Relaxed structures from a DFT study of V on Si's site at the double Shockley stacking fault (6,2) on (0001) in SiC (P63mc); 4H polytype

They can include metastable forms, forms that only their symmetry keeps from distorting, and reference structures, such as a clean host or a free molecule. Many lattices were held, and may come from another functional. Learned potentials proposed many of the starting structures, and made any amorphous part.

A periodic cell with the fault and a point defect at one site (144 C, 143 Si and 1 V atoms, charge +1), relaxed in r2SCAN:
288
Lattice="9.2277 -5.3276 0 0 10.6552 0 -1.538 0.8879 30.1994" pbc="T T T"
Si 7.69 -2.665 0.007
Si 0 -0.001 0.007
Si 3.076 -0.001 0.007
Si 6.152 -0.001 0.007
Si 1.538 2.662 0.007
Si 4.614 2.663 0.007
Si 7.69 2.663 0.007
Si 0 5.326 0.007
Si 3.076 5.326 0.007
Si 6.152 5.326 0.007
Si 1.538 7.99 0.007
Si 4.614 7.99 0.007
C 4.615 -2.665 1.894
C 7.691 -2.665 1.894
C 0.001 -0.001 1.894
C 3.077 -0.001 1.894
C 6.153 -0.001 1.894
C 1.539 2.663 1.894
C 4.615 2.663 1.894
C 7.691 2.663 1.894
C 0.001 5.326 1.894
C 3.077 5.326 1.894
C 6.153 5.326 1.894
C 1.539 7.99 1.894
Si 7.691 -4.441 2.522
Si 3.077 -1.777 2.523
Si 6.153 -1.777 2.522
Si 1.539 0.887 2.523
Si 4.615 0.887 2.522
Si 7.691 0.887 2.522
Si 0.001 3.551 2.523
Si 3.077 3.551 2.522
Si 6.153 3.551 2.522
Si 1.539 6.214 2.522
Si 4.615 6.214 2.522
Si 0.001 8.878 2.522
C 7.691 -4.441 4.417
C 3.077 -1.777 4.417
C 6.153 -1.777 4.417
C 1.539 0.887 4.417
C 4.615 0.887 4.417
C 7.691 0.887 4.417
C 0.001 3.551 4.417
C 3.077 3.551 4.417
C 6.153 3.551 4.417
C 1.54 6.215 4.417
C 4.615 6.215 4.417
C 0.002 8.878 4.417
Si 4.615 -2.665 5.037
Si 7.691 -2.665 5.037
Si 0.001 -0.001 5.036
Si 3.077 -0.001 5.037
Si 6.153 -0.001 5.037
Si 1.539 2.663 5.036
Si 4.615 2.663 5.037
Si 7.691 2.663 5.037
Si 0.001 5.327 5.036
Si 3.078 5.327 5.037
Si 6.153 5.327 5.036
Si 1.539 7.99 5.037
C 4.614 -2.664 6.928
C 7.69 -2.664 6.928
C 0 0 6.928
C 3.076 0 6.928
C 6.152 0 6.928
C 1.539 2.664 6.928
C 4.615 2.664 6.928
C 7.69 2.663 6.928
C 0 5.328 6.927
C 3.077 5.328 6.928
C 6.152 5.328 6.927
C 1.538 7.991 6.928
Si 6.152 -3.552 7.552
Si 1.539 -0.889 7.552
Si 4.614 -0.888 7.553
Si 7.69 -0.887 7.552
Si 0.001 1.776 7.551
Si 3.077 1.776 7.552
Si 6.152 1.776 7.553
Si 1.539 4.44 7.552
Si 4.614 4.44 7.553
Si 7.69 4.439 7.552
Si 0 7.104 7.553
Si 3.076 7.104 7.553
C 6.151 -3.552 9.451
C 1.539 -0.889 9.451
C 4.614 -0.888 9.452
C 7.689 -0.887 9.451
C 0 1.776 9.451
C 3.077 1.776 9.451
C 6.152 1.776 9.452
C 1.539 4.441 9.451
C 4.614 4.44 9.452
C 7.689 4.439 9.451
C 0 7.104 9.452
C 3.076 7.104 9.452
Si 4.613 -2.663 10.07
Si 7.688 -2.662 10.062
Si 3.077 0 10.065
Si 6.151 0.001 10.07
Si 1.54 2.665 10.062
Si 4.615 2.664 10.07
Si 7.69 2.663 10.07
Si 0 5.328 10.065
Si 3.077 5.329 10.07
Si 6.152 5.328 10.065
Si 1.538 7.991 10.07
Si 0 10.653 10.062
C 4.614 -2.663 11.965
C 7.688 -2.662 11.96
C 3.077 -0.001 11.963
C 6.151 0 11.965
C 1.54 2.665 11.96
C 4.614 2.665 11.965
C 7.69 2.663 11.965
C 0 5.329 11.963
C 3.077 5.328 11.965
C 6.151 5.327 11.963
C 1.538 7.991 11.965
C 0 10.653 11.96
Si 7.691 -4.439 12.559
Si 6.148 -1.773 12.585
Si 1.536 0.889 12.558
Si 4.615 0.89 12.587
Si 7.688 0.888 12.587
Si 6.153 3.55 12.587
Si 0 3.55 12.559
Si 3.08 3.554 12.586
Si 1.54 6.215 12.587
Si 4.613 6.218 12.587
Si 0 8.875 12.586
Si 3.075 8.878 12.587
C 6.147 -1.773 14.479
C 1.567 0.871 14.468
C 4.615 0.889 14.48
C 7.689 0.888 14.48
C 0.001 3.585 14.468
C 3.081 3.555 14.479
C 6.153 3.55 14.48
C 1.54 6.216 14.48
C 4.614 6.217 14.48
C 7.661 6.198 14.468
C 0 8.873 14.479
C 3.076 8.878 14.48
Si 6.131 -3.536 15.12
Si 4.608 -0.884 15.112
Si 7.666 -0.877 15.12
V 0 1.776 15.108
Si 3.097 1.792 15.119
Si 6.152 1.776 15.113
Si 4.62 4.443 15.112
Si 7.693 4.413 15.12
Si 1.562 4.45 15.12
Si 0 7.097 15.112
Si 3.077 7.104 15.113
Si 1.535 9.741 15.12
C 4.613 -0.888 16.996
C 7.688 -0.885 16.998
C 0.001 1.775 17.031
C 3.08 1.776 16.998
C 6.152 1.775 16.996
C 1.541 4.442 16.998
C 4.616 4.44 16.996
C 7.689 4.435 16.998
C 0.001 7.102 16.996
C 3.077 7.103 16.997
C 6.148 7.104 16.998
C 1.54 9.763 16.998
Si 4.608 -2.661 17.633
Si 7.667 -2.651 17.636
Si 3.078 -0.001 17.631
Si 6.147 0.003 17.633
Si 1.562 2.677 17.636
Si 4.62 2.666 17.633
Si 7.69 2.657 17.633
Si 0 5.33 17.632
Si 3.082 5.331 17.633
Si 6.15 5.326 17.632
Si 1.539 7.984 17.633
Si 0.001 10.628 17.636
C 4.613 -2.664 19.512
C 7.689 -2.664 19.512
C 3.076 0 19.51
C 6.151 0 19.512
C 1.539 2.664 19.513
C 4.615 2.664 19.512
C 7.69 2.662 19.512
C 0 5.327 19.511
C 3.077 5.328 19.512
C 6.152 5.327 19.511
C 1.538 7.99 19.512
C 0 10.653 19.512
Si 3.075 -1.776 20.145
Si 6.148 -1.774 20.146
Si 1.54 0.886 20.144
Si 4.613 0.888 20.145
Si 7.689 0.887 20.145
Si 0 3.553 20.144
Si 3.08 3.554 20.146
Si 6.152 3.551 20.145
Si 1.538 6.214 20.145
Si 4.614 6.216 20.145
Si 7.688 6.214 20.144
Si 0 8.874 20.146
C 7.69 -4.44 22.023
C 3.075 -1.776 22.024
C 6.151 -1.776 22.024
C 1.537 0.888 22.023
C 4.613 0.888 22.024
C 7.689 0.887 22.024
C -0.001 3.551 22.023
C 3.075 3.551 22.024
C 6.151 3.552 22.024
C 1.537 6.215 22.024
C 4.614 6.215 22.024
C -0.001 8.879 22.024
Si 6.151 -3.552 22.66
Si 1.537 -0.888 22.66
Si 4.613 -0.888 22.66
Si 7.689 -0.888 22.66
Si -0.001 1.776 22.66
Si 3.075 1.776 22.66
Si 6.151 1.775 22.66
Si 1.537 4.44 22.66
Si 4.614 4.44 22.66
Si 7.689 4.439 22.66
Si -0.001 7.103 22.66
Si 3.075 7.103 22.66
C 6.151 -3.552 24.547
C 1.537 -0.888 24.547
C 4.613 -0.888 24.547
C 7.689 -0.889 24.547
C -0.001 1.775 24.547
C 3.075 1.775 24.547
C 6.151 1.775 24.548
C 1.537 4.439 24.547
C 4.613 4.439 24.548
C 7.689 4.439 24.547
C -0.001 7.103 24.547
C 3.075 7.103 24.548
Si 3.075 -1.776 25.176
Si 6.151 -1.777 25.176
Si 1.537 0.887 25.176
Si 4.613 0.887 25.176
Si 7.689 0.887 25.176
Si -0.001 3.551 25.176
Si 3.075 3.551 25.175
Si 6.151 3.551 25.176
Si 1.537 6.215 25.176
Si 4.613 6.215 25.176
Si 7.689 6.215 25.176
Si 0 8.879 25.175
C 6.151 -1.777 27.058
C 1.537 0.887 27.058
C 4.613 0.887 27.058
C 7.689 0.887 27.059
C -0.001 3.551 27.058
C 3.075 3.551 27.058
C 6.151 3.551 27.058
C 1.537 6.215 27.058
C 4.613 6.215 27.059
C 7.689 6.215 27.058
C -0.001 8.879 27.058
C 3.075 8.878 27.058
Si 7.689 -2.665 27.691
Si 3.075 -0.001 27.691
Si 6.151 -0.001 27.691
Si 1.537 2.663 27.691
Si 4.614 2.663 27.691
Si 7.689 2.663 27.691
Si 0 5.327 27.692
Si 3.075 5.327 27.691
Si 6.151 5.327 27.691
Si 1.537 7.99 27.691
Si 4.613 7.991 27.691
Si -0.001 10.654 27.691
C 4.614 -2.665 29.582
C 7.69 -2.665 29.582
C 3.076 -0.001 29.582
C 6.152 -0.001 29.582
C 1.538 2.663 29.582
C 4.614 2.663 29.582
C 7.69 2.663 29.582
C 0 5.326 29.583
C 3.076 5.326 29.582
C 6.152 5.326 29.582
C 1.538 7.99 29.582
C 0 10.654 29.582

A periodic cell with the fault and a point defect at one site (144 C, 143 Si and 1 V atoms, charge +1), relaxed in r2SCAN:
288
Lattice="9.2277 -5.3276 0 0 10.6552 0 -1.538 0.8879 30.1994" pbc="T T T"
Si 4.614 -2.665 0.009
Si 7.69 -2.665 0.009
Si 0.001 -0.001 0.009
Si 3.076 -0.001 0.009
Si 6.152 -0.001 0.009
Si 1.539 2.663 0.009
Si 4.614 2.663 0.009
Si 7.69 2.663 0.009
Si 0.001 5.326 0.009
Si 3.076 5.326 0.009
Si 6.152 5.326 0.009
Si 1.539 7.99 0.009
C 4.615 -2.665 1.894
C 7.691 -2.665 1.894
C 0.001 -0.001 1.894
C 3.077 -0.001 1.894
C 6.153 -0.001 1.894
C 1.539 2.663 1.894
C 4.615 2.663 1.894
C 7.691 2.663 1.894
C 0.001 5.326 1.894
C 3.077 5.326 1.894
C 6.153 5.326 1.894
C 1.539 7.99 1.894
Si 7.691 -4.441 2.525
Si 3.077 -1.777 2.525
Si 6.153 -1.777 2.525
Si 1.539 0.887 2.525
Si 4.615 0.887 2.525
Si 7.691 0.887 2.524
Si 0.001 3.551 2.525
Si 3.077 3.551 2.524
Si 6.153 3.551 2.525
Si 1.539 6.214 2.525
Si 4.615 6.214 2.525
Si 0.001 8.878 2.524
C 7.691 -4.441 4.417
C 3.077 -1.777 4.417
C 6.153 -1.777 4.417
C 1.539 0.887 4.417
C 4.615 0.887 4.417
C 7.691 0.887 4.417
C 0.001 3.551 4.417
C 3.077 3.551 4.417
C 6.153 3.551 4.417
C 1.539 6.215 4.417
C 4.615 6.215 4.417
C 0.001 8.878 4.417
Si 4.615 -2.665 5.039
Si 7.691 -2.665 5.039
Si 0.001 -0.001 5.039
Si 3.077 -0.001 5.039
Si 6.153 -0.001 5.039
Si 1.539 2.663 5.039
Si 4.615 2.663 5.039
Si 7.691 2.663 5.039
Si 0.001 5.327 5.039
Si 3.077 5.327 5.039
Si 6.153 5.327 5.039
Si 1.539 7.991 5.039
C 4.614 -2.664 6.927
C 7.69 -2.664 6.928
C 0 0 6.928
C 3.076 0 6.928
C 6.152 0 6.927
C 1.538 2.664 6.928
C 4.614 2.664 6.928
C 7.69 2.664 6.927
C 0 5.327 6.928
C 3.076 5.328 6.928
C 6.152 5.328 6.928
C 1.538 7.991 6.928
Si 6.152 -3.552 7.555
Si 1.538 -0.888 7.554
Si 4.614 -0.888 7.554
Si 7.69 -0.888 7.555
Si 0 1.776 7.554
Si 3.076 1.776 7.554
Si 6.152 1.776 7.554
Si 1.538 4.44 7.554
Si 4.614 4.44 7.554
Si 7.69 4.439 7.554
Si 0 7.103 7.554
Si 3.076 7.104 7.554
C 6.152 -3.552 9.451
C 1.538 -0.888 9.451
C 4.614 -0.888 9.451
C 7.69 -0.888 9.451
C 0 1.776 9.451
C 3.076 1.776 9.451
C 6.152 1.776 9.451
C 1.538 4.44 9.451
C 4.614 4.44 9.451
C 7.69 4.44 9.451
C 0 7.104 9.451
C 3.076 7.104 9.451
Si 4.614 -2.664 10.07
Si 7.689 -2.664 10.068
Si 0 0 10.068
Si 3.077 0 10.068
Si 6.152 0 10.069
Si 1.538 2.664 10.067
Si 4.615 2.664 10.068
Si 7.69 2.664 10.07
Si 0 5.328 10.068
Si 3.076 5.328 10.068
Si 6.152 5.328 10.069
Si 1.538 7.991 10.069
C 4.614 -2.664 11.964
C 7.689 -2.664 11.962
C 0 -0.001 11.962
C 3.077 -0.001 11.962
C 6.152 0 11.964
C 1.538 2.664 11.962
C 4.615 2.664 11.962
C 7.69 2.664 11.964
C 0 5.329 11.962
C 3.077 5.329 11.962
C 6.152 5.328 11.964
C 1.538 7.992 11.963
Si 7.69 -4.44 12.579
Si 3.077 -1.777 12.584
Si 6.151 -1.775 12.584
Si 1.539 0.886 12.576
Si 4.615 0.888 12.579
Si 7.69 0.889 12.584
Si -0.001 3.553 12.576
Si 3.078 3.553 12.576
Si 6.153 3.552 12.584
Si 1.538 6.216 12.579
Si 4.615 6.216 12.584
Si 0 8.879 12.584
C 3.076 -1.777 14.479
C 6.152 -1.775 14.479
C 1.539 0.885 14.474
C 4.616 0.887 14.477
C 7.689 0.888 14.479
C -0.002 3.553 14.474
C 3.079 3.553 14.474
C 6.153 3.552 14.479
C 1.539 6.217 14.477
C 4.615 6.216 14.479
C 7.689 6.215 14.477
C 0.001 8.879 14.479
Si 6.152 -3.55 15.101
Si 4.613 -0.89 15.101
Si 7.686 -0.886 15.1
Si 0.002 1.776 15.073
Si 3.075 1.777 15.073
Si 6.153 1.778 15.101
Si 1.539 4.438 15.073
Si 4.619 4.442 15.1
Si 7.692 4.438 15.101
Si -0.002 7.103 15.101
Si 3.079 7.103 15.101
Si 1.539 9.762 15.1
C 6.152 -3.551 16.994
C 4.615 -0.89 16.994
C 7.686 -0.885 16.993
C -0.028 1.759 16.982
C 3.106 1.759 16.982
C 6.154 1.776 16.994
C 4.62 4.442 16.993
C 7.692 4.438 16.994
C 1.538 4.473 16.982
C 0 7.103 16.994
C 3.078 7.103 16.993
C 1.54 9.761 16.994
Si 4.615 -2.664 17.627
Si 7.67 -2.648 17.634
Si 3.074 -0.027 17.634
Si 6.147 0.003 17.626
V 1.539 2.663 17.622
Si 4.636 2.679 17.634
Si 7.691 2.664 17.627
Si -0.023 5.338 17.634
Si 3.101 5.337 17.633
Si 6.159 5.33 17.626
Si 1.539 7.984 17.626
Si 0.004 10.628 17.634
C 4.614 -2.664 19.51
C 7.686 -2.664 19.512
C 3.078 -0.004 19.512
C 6.151 0 19.51
C 1.539 2.663 19.545
C 4.619 2.664 19.512
C 7.69 2.663 19.51
C -0.002 5.33 19.512
C 3.079 5.33 19.512
C 6.154 5.328 19.51
C 1.539 7.989 19.51
C -0.001 10.651 19.512
Si 6.146 -1.774 20.146
Si 1.539 0.86 20.149
Si 4.617 0.886 20.145
Si 7.685 0.891 20.146
Si -0.023 3.565 20.149
Si 3.1 3.565 20.15
Si 6.158 3.554 20.146
Si 1.539 6.217 20.145
Si 4.62 6.219 20.146
Si 7.688 6.214 20.145
Si 0 8.872 20.146
Si 3.077 8.872 20.146
C 7.69 -4.44 22.023
C 6.151 -1.776 22.024
C 1.538 0.886 22.025
C 4.613 0.888 22.023
C 7.689 0.888 22.024
C -0.001 3.552 22.025
C 3.077 3.552 22.025
C 6.153 3.552 22.024
C 1.538 6.215 22.023
C 4.615 6.216 22.024
C 0 8.878 22.024
C 3.076 8.878 22.024
Si 6.152 -3.552 22.662
Si 4.613 -0.888 22.663
Si 7.685 -0.886 22.663
Si -0.002 1.774 22.662
Si 3.078 1.775 22.662
Si 6.151 1.776 22.663
Si 1.538 4.441 22.662
Si 4.618 4.442 22.664
Si 7.69 4.439 22.662
Si -0.001 7.102 22.663
Si 3.076 7.103 22.662
Si 1.538 9.762 22.663
C 6.152 -3.552 24.548
C 1.538 -0.889 24.548
C 4.613 -0.888 24.548
C 7.69 -0.889 24.548
C 0 1.775 24.547
C 3.075 1.775 24.547
C 6.151 1.775 24.548
C 1.538 4.439 24.547
C 4.614 4.439 24.548
C 7.69 4.439 24.548
C 0 7.103 24.548
C 3.076 7.103 24.548
Si 7.69 -4.441 25.178
Si 3.076 -1.777 25.178
Si 6.152 -1.777 25.178
Si 1.538 0.887 25.178
Si 4.614 0.887 25.178
Si 7.69 0.887 25.178
Si 0 3.551 25.178
Si 3.076 3.551 25.178
Si 6.152 3.551 25.178
Si 1.538 6.215 25.178
Si 4.614 6.215 25.178
Si 0 8.878 25.178
C 7.69 -4.441 27.058
C 6.152 -1.777 27.059
C 1.538 0.887 27.058
C 4.614 0.887 27.058
C 7.69 0.887 27.059
C 0 3.551 27.058
C 3.076 3.551 27.058
C 6.152 3.551 27.059
C 1.538 6.214 27.058
C 4.614 6.215 27.059
C 0 8.878 27.059
C 3.076 8.878 27.059
Si 4.614 -2.665 27.694
Si 7.69 -2.665 27.694
Si 3.076 -0.001 27.694
Si 6.152 -0.001 27.694
Si 1.538 2.663 27.693
Si 4.614 2.663 27.694
Si 7.69 2.663 27.694
Si 0 5.327 27.694
Si 3.076 5.327 27.694
Si 6.152 5.327 27.694
Si 1.538 7.99 27.694
Si 0 10.654 27.694
C 4.614 -2.665 29.582
C 7.69 -2.665 29.582
C 0.001 -0.001 29.582
C 3.076 -0.001 29.582
C 6.152 -0.001 29.583
C 1.538 2.663 29.582
C 4.614 2.663 29.582
C 7.69 2.663 29.582
C 0 5.326 29.582
C 3.076 5.326 29.582
C 6.152 5.326 29.583
C 1.539 7.99 29.583

A periodic cell with the fault and a point defect at one site (144 C, 143 Si and 1 V atoms, charge +1), relaxed in r2SCAN:
288
Lattice="9.2277 -5.3276 0 0 10.6552 0 -1.538 0.8879 30.1994" pbc="T T T"
Si 4.614 -2.663 0.005
Si 7.689 -2.663 0.005
Si 0 0 0.005
Si 3.076 0 0.005
Si 6.152 0 0.005
Si 1.538 2.664 0.005
Si 4.614 2.664 0.005
Si 7.69 2.664 0.005
Si 0 5.328 0.005
Si 3.076 5.328 0.005
Si 6.152 5.328 0.005
Si 1.538 7.992 0.005
C 4.615 -2.664 1.894
C 7.691 -2.664 1.894
C 0.001 -0.001 1.894
C 3.077 -0.001 1.894
C 6.153 -0.001 1.894
C 1.539 2.663 1.894
C 4.615 2.663 1.894
C 7.691 2.663 1.894
C 0.001 5.327 1.894
C 3.077 5.327 1.894
C 6.153 5.327 1.894
C 1.539 7.991 1.894
Si 7.691 -4.44 2.521
Si 3.077 -1.777 2.52
Si 6.153 -1.776 2.521
Si 1.539 0.887 2.52
Si 4.615 0.887 2.521
Si 7.691 0.887 2.521
Si 0.001 3.552 2.52
Si 3.077 3.551 2.521
Si 6.153 3.551 2.521
Si 1.539 6.215 2.521
Si 4.615 6.215 2.52
Si 0.001 8.879 2.521
C 7.691 -4.441 4.418
C 3.078 -1.777 4.417
C 6.153 -1.776 4.418
C 1.54 0.887 4.417
C 4.616 0.887 4.418
C 7.692 0.887 4.418
C 0.001 3.551 4.417
C 3.078 3.551 4.418
C 6.154 3.551 4.418
C 1.54 6.214 4.418
C 4.616 6.214 4.418
C 0.002 8.878 4.418
Si 4.615 -2.665 5.035
Si 7.691 -2.664 5.034
Si 0.002 -0.001 5.033
Si 3.078 -0.001 5.033
Si 6.154 -0.001 5.035
Si 1.54 2.663 5.033
Si 4.616 2.663 5.034
Si 7.692 2.663 5.035
Si 0.001 5.327 5.035
Si 3.078 5.327 5.035
Si 6.153 5.327 5.035
Si 1.54 7.989 5.034
C 7.689 -2.664 6.927
C 0 -0.001 6.927
C 3.077 -0.001 6.927
C 6.153 0 6.929
C 1.539 2.663 6.927
C 4.616 2.664 6.927
C 7.691 2.662 6.929
C 0 5.327 6.928
C 3.077 5.327 6.929
C 6.152 5.327 6.928
C 1.539 7.989 6.927
C 4.614 7.99 6.928
Si 4.616 -0.889 7.548
Si -0.002 1.776 7.545
Si 3.079 1.777 7.545
Si 1.539 4.44 7.549
Si 7.69 4.438 7.549
Si 1.539 9.764 7.545
Si 6.152 -3.553 7.553
Si 7.69 -0.888 7.554
Si 6.153 1.775 7.553
Si 4.615 4.439 7.554
Si 0.001 7.102 7.553
Si 3.077 7.102 7.553
C -0.002 1.777 9.448
C 3.079 1.777 9.447
C 1.538 9.763 9.448
C 6.151 -3.552 9.453
C 4.616 -0.89 9.451
C 7.689 -0.889 9.453
C 6.153 1.776 9.453
C 1.538 4.441 9.451
C 4.615 4.439 9.453
C 7.688 4.438 9.451
C 0 7.102 9.453
C 3.076 7.102 9.453
Si 0.001 0 10.043
Si 3.075 0 10.043
Si 1.538 2.661 10.043
Si 7.686 -2.662 10.071
Si 6.153 0.001 10.072
Si 4.618 2.665 10.071
Si 7.691 2.661 10.072
Si -0.002 5.327 10.072
Si 3.078 5.326 10.072
Si 6.151 5.329 10.072
Si 1.538 7.986 10.071
Si 4.613 7.989 10.072
C 7.685 -2.662 11.964
C 3.106 -0.019 11.952
C 6.153 0 11.965
C 1.538 2.697 11.952
C 4.619 2.666 11.964
C 7.691 2.662 11.965
C -0.001 5.327 11.965
C 3.078 5.326 11.965
C 6.151 5.328 11.965
C 1.539 7.985 11.964
C 4.614 7.989 11.965
C -0.03 10.637 11.952
Si 7.669 -4.425 12.605
Si 6.146 -1.774 12.597
V 1.538 0.886 12.592
Si 4.635 0.903 12.605
Si 7.69 0.887 12.599
Si -0.024 3.561 12.605
Si 3.1 3.561 12.605
Si 6.158 3.554 12.597
Si 1.538 6.208 12.598
Si 4.614 6.214 12.599
Si 0.003 8.852 12.605
Si 3.073 8.852 12.605
C 6.15 -1.776 14.481
C 1.538 0.887 14.515
C 4.618 0.887 14.483
C 7.69 0.887 14.482
C -0.002 3.554 14.483
C 3.078 3.554 14.484
C 6.153 3.551 14.481
C 1.538 6.213 14.481
C 4.614 6.214 14.482
C 7.685 6.215 14.484
C -0.002 8.874 14.484
C 3.077 8.874 14.484
Si 4.616 -0.89 15.117
Si 7.685 -0.886 15.118
Si -0.024 1.788 15.121
Si 3.099 1.788 15.121
Si 6.158 1.777 15.118
Si 1.538 4.441 15.117
Si 4.619 4.442 15.118
Si 7.688 4.437 15.117
Si 0 7.096 15.118
Si 3.076 7.096 15.118
Si 6.146 7.105 15.118
Si 1.538 9.739 15.121
C 4.614 -0.889 16.996
C 7.689 -0.888 16.997
C -0.001 1.776 16.998
C 3.077 1.775 16.998
C 6.153 1.775 16.997
C 1.538 4.438 16.996
C 4.615 4.439 16.997
C 7.69 4.439 16.996
C 0 7.101 16.997
C 3.076 7.101 16.997
C 6.151 7.103 16.997
C 1.538 9.765 16.998
Si 7.685 -2.662 17.631
Si 3.078 -0.002 17.63
Si 6.151 0 17.631
Si 1.538 2.665 17.631
Si 4.618 2.665 17.632
Si 7.69 2.663 17.631
Si 0 5.326 17.631
Si 3.076 5.326 17.631
Si 6.152 5.327 17.631
Si 1.538 7.985 17.632
Si 4.613 7.99 17.631
Si -0.002 10.653 17.63
C 4.613 -2.664 19.511
C 7.689 -2.664 19.511
C -0.001 0 19.51
C 3.075 0 19.51
C 6.151 0 19.51
C 1.537 2.663 19.51
C 4.613 2.663 19.511
C 7.689 2.663 19.51
C -0.001 5.327 19.511
C 3.075 5.327 19.511
C 6.151 5.327 19.511
C 1.537 7.991 19.511
Si 6.15 -1.776 20.142
Si 1.537 0.887 20.141
Si 4.613 0.887 20.142
Si 7.689 0.887 20.142
Si -0.001 3.551 20.142
Si 3.075 3.552 20.142
Si 6.151 3.551 20.142
Si 1.537 6.214 20.142
Si 4.613 6.215 20.142
Si 7.688 6.215 20.142
Si -0.002 8.879 20.142
Si 3.075 8.879 20.142
C 7.688 -4.439 22.023
C 3.074 -1.775 22.023
C 6.15 -1.776 22.023
C 1.536 0.888 22.022
C 4.612 0.888 22.023
C 7.688 0.888 22.023
C -0.001 3.552 22.023
C 3.074 3.552 22.023
C 6.15 3.552 22.023
C 1.536 6.216 22.023
C 4.612 6.216 22.023
C -0.002 8.88 22.023
Si 6.15 -3.552 22.658
Si 1.536 -0.888 22.657
Si 4.612 -0.888 22.658
Si 7.688 -0.888 22.657
Si -0.002 1.776 22.658
Si 3.074 1.776 22.657
Si 6.15 1.776 22.658
Si 1.536 4.44 22.658
Si 4.612 4.44 22.657
Si 7.688 4.44 22.658
Si -0.002 7.104 22.658
Si 3.074 7.104 22.658
C 6.15 -3.551 24.547
C 1.536 -0.887 24.547
C 4.612 -0.887 24.547
C 7.688 -0.887 24.547
C -0.001 1.777 24.547
C 3.074 1.777 24.547
C 6.15 1.777 24.547
C 1.536 4.441 24.547
C 4.612 4.44 24.547
C 7.688 4.441 24.547
C -0.002 7.104 24.547
C 3.074 7.104 24.547
Si 7.688 -4.439 25.173
Si 3.074 -1.775 25.173
Si 6.151 -1.775 25.173
Si 1.537 0.889 25.173
Si 4.612 0.889 25.173
Si 7.688 0.889 25.173
Si -0.001 3.552 25.173
Si 3.075 3.552 25.173
Si 6.15 3.552 25.173
Si 1.536 6.216 25.173
Si 4.612 6.216 25.173
Si -0.001 8.88 25.173
C 7.688 -4.439 27.058
C 3.075 -1.775 27.058
C 6.151 -1.775 27.058
C 1.537 0.889 27.058
C 4.613 0.889 27.058
C 7.688 0.889 27.058
C -0.001 3.553 27.058
C 3.075 3.553 27.058
C 6.151 3.553 27.058
C 1.537 6.217 27.058
C 4.613 6.216 27.058
C -0.001 8.88 27.058
Si 4.613 -2.663 27.689
Si 7.689 -2.663 27.69
Si -0.001 0.001 27.689
Si 3.075 0.001 27.689
Si 6.151 0.001 27.689
Si 1.537 2.665 27.689
Si 4.613 2.665 27.689
Si 7.689 2.665 27.689
Si -0.001 5.329 27.689
Si 3.075 5.329 27.689
Si 6.151 5.328 27.689
Si 1.537 7.992 27.689
C 4.614 -2.663 29.582
C 7.69 -2.663 29.583
C 0 0 29.582
C 3.076 0 29.582
C 6.152 0 29.582
C 1.538 2.664 29.582
C 4.614 2.664 29.583
C 7.69 2.664 29.582
C 0 5.328 29.582
C 3.076 5.328 29.582
C 6.151 5.328 29.582
C 1.538 7.992 29.583
